Relaxed structures: R-3m PdCoO2(01-12) on F-43m BAs(110)

3 cells of PdCoO2(01-12) on 3 of BAs(110), with [01-1-1] along [1-1-2]; the film is strained by −2.0% and −4.5% in the plane and +3.4% along its normal. The learned potential PET-MAD placed the film on the substrate, for up to three pairs of terminations. DFT then relaxed up to 6 Å on each side of the interface, with the rest of the substrate held and the rest of the film rigid, and the same atoms of each slab alone.

The interface (42 As, 42 B, 15 Co, 30 O and 15 Pd atoms), relaxed in r2SCAN+rVV10:
144
Lattice="3.3803 4.7805 0 -6.7606 4.7805 0 0 0 48" pbc="T T F"
As -0.003 1.116 6.662
As -3.384 5.897 6.662
As -0.003 5.897 6.662
B -1.693 2.119 7.189
B -5.073 6.899 7.189
B -1.693 6.899 7.189
As -5.071 3.611 8.503
As -1.69 3.611 8.503
As 1.69 3.611 8.503
B -3.381 4.776 8.488
B -0.001 4.776 8.488
B -3.381 9.556 8.488
As 0.003 1.188 10.189
B -1.688 2.383 10.206
As -3.378 5.969 10.189
As 0.003 5.969 10.189
B -5.068 7.164 10.206
B -1.688 7.164 10.206
B 0 0 11.882
As -5.07 3.585 11.882
As -1.69 3.585 11.882
As 1.69 3.585 11.882
B -3.38 4.78 11.882
B 0 4.78 11.882
As 0 1.195 13.572
B -1.69 2.39 13.572
B 1.69 2.39 13.572
As -3.38 5.976 13.572
As 0 5.976 13.572
B -1.69 7.171 13.572
B 0 0 15.262
As -5.07 3.585 15.262
As -1.69 3.585 15.262
As 1.69 3.585 15.262
B -3.38 4.78 15.262
B 0 4.78 15.262
As 0 1.195 16.952
B -1.69 2.39 16.952
B 1.69 2.39 16.952
As -3.38 5.976 16.952
As 0 5.976 16.952
B -1.69 7.171 16.952
B 0 0 18.642
As -5.07 3.585 18.642
As -1.69 3.585 18.642
As 1.69 3.585 18.642
B -3.38 4.78 18.642
B 0 4.78 18.642
As 0 1.195 20.332
B -1.69 2.39 20.332
B 1.69 2.39 20.332
As -3.38 5.976 20.332
As 0 5.976 20.332
B -1.69 7.171 20.332
B 0 0 22.022
As -5.07 3.585 22.022
As -1.69 3.585 22.022
As 1.69 3.585 22.022
B -3.38 4.78 22.022
B 0 4.78 22.022
As 0 1.195 23.713
B -1.69 2.39 23.713
B 1.69 2.39 23.713
As -3.38 5.976 23.713
As 0 5.976 23.713
B -1.69 7.171 23.713
As -1.701 3.603 25.377
As 1.705 3.602 25.4
B -6.748 4.784 25.379
B -3.411 4.764 25.418
B 0.004 4.777 25.412
As -1.709 8.343 25.392
As 0.031 1.239 27.016
B -1.683 2.35 27.012
B -1.75 7.085 27.035
B 1.715 2.439 27.099
As -3.434 5.929 27.142
As -0.005 5.993 27.11
As -1.628 3.659 28.534
B -6.611 4.944 28.742
As -1.771 8.214 28.705
As 1.775 3.691 28.797
B -3.455 4.571 28.835
B 0.04 4.757 28.76
O 0.522 1.035 29.834
O -1.471 2.976 30.242
O -3.597 4.797 30.264
Co -0.985 1.26 30.927
Pd 1.809 2.792 31.048
Co -3.196 2.987 31.017
Co -5.439 4.482 30.953
Pd -0.348 4.626 30.95
Pd -2.528 6.271 31.073
O 2.95 4.415 31.644
O 0.702 6.125 31.666
O -1.471 7.745 31.757
O -0.565 1.89 32.767
O -2.775 3.519 32.831
O -5.089 5.125 32.789
Co -0.064 0.225 33.439
Co -2.3 1.831 33.463
Pd 0.483 3.398 33.464
Co -4.535 3.462 33.492
Pd -1.727 5.023 33.483
Pd -4.01 6.606 33.464
O 1.569 4.927 34.098
O -0.662 6.555 34.109
O -2.915 8.126 34.1
O 0.286 0.722 35.256
O -1.961 2.312 35.267
O -4.218 3.913 35.291
Pd 1.357 2.228 35.902
Pd -0.896 3.821 35.902
Pd -3.15 5.415 35.902
Co 1.918 5.418 35.901
Co -0.335 7.011 35.901
Co -2.589 8.605 35.901
O 2.422 3.739 36.521
O 0.168 5.333 36.521
O -2.085 6.926 36.521
O -1.135 1.099 37.701
O -3.389 2.692 37.701
O -5.642 4.286 37.701
Pd -0.065 2.61 38.313
Pd -2.319 4.203 38.313
Co 2.751 4.207 38.336
Pd -4.573 5.797 38.313
Co 0.498 5.801 38.336
Co -1.756 7.394 38.336
O 1.002 4.124 38.947
O -1.251 5.718 38.947
O -3.505 7.311 38.947
O 3.066 4.653 40.156
O 0.812 6.247 40.156
O -1.441 7.84 40.156
Pd 0.78 1.419 40.701
Pd -1.474 3.013 40.701
Co 1.274 4.511 40.739
Pd -3.727 4.606 40.701
Co -0.98 6.104 40.739
Co -3.233 7.698 40.739
O 1.833 2.911 41.392
O -0.42 4.504 41.392
O -2.674 6.098 41.392

The strained slab of R-3m PdCoO2(01-12) alone (15 Co, 30 O and 15 Pd atoms), relaxed in r2SCAN+rVV10:
60
Lattice="3.3803 4.7805 0 -6.7606 4.7805 0 0 0 24" pbc="T T F"
O 0.849 1.525 6.523
O -1.405 3.119 6.523
O -3.658 4.712 6.523
Co -0.852 1.51 7.164
Pd 1.907 3.022 7.185
Co -3.106 3.103 7.164
Pd -0.346 4.615 7.185
Co -5.359 4.697 7.164
Pd -2.6 6.209 7.185
O 2.996 4.561 7.759
O 0.742 6.155 7.759
O -1.511 7.748 7.759
O -0.572 1.907 8.958
O -2.825 3.5 8.958
O -5.079 5.093 8.958
Co -0.068 0.228 9.565
Co -2.322 1.822 9.565
Co -4.575 3.415 9.565
Pd 0.496 3.416 9.579
Pd -1.758 5.009 9.579
Pd -4.011 6.603 9.579
O 1.563 4.926 10.196
O -0.69 6.519 10.196
O -2.944 8.113 10.196
O 0.261 0.694 11.38
O -1.993 2.287 11.38
O -4.246 3.881 11.38
Pd 1.33 2.201 12.002
Pd -0.923 3.795 12.002
Pd -3.177 5.388 12.002
Co 1.891 5.391 12.002
Co -0.362 6.985 12.002
Co -2.615 8.578 12.002
O 2.395 3.713 12.621
O 0.142 5.306 12.621
O -2.112 6.9 12.621
O -1.162 1.072 13.801
O -3.416 2.666 13.801
O -5.669 4.259 13.801
Pd -0.092 2.583 14.413
Pd -2.346 4.177 14.413
Co 2.724 4.181 14.436
Pd -4.599 5.77 14.413
Co 0.471 5.774 14.436
Co -1.783 7.368 14.436
O 0.976 4.098 15.047
O -1.278 5.691 15.047
O -3.531 7.285 15.047
O 3.039 4.627 16.256
O 0.785 6.22 16.256
O -1.468 7.814 16.256
Pd 0.753 1.393 16.801
Pd -1.5 2.986 16.801
Co 1.247 4.484 16.839
Pd -3.754 4.58 16.801
Co -1.007 6.078 16.839
Co -3.26 7.671 16.839
O 1.806 2.884 17.492
O -0.447 4.478 17.492
O -2.701 6.071 17.492
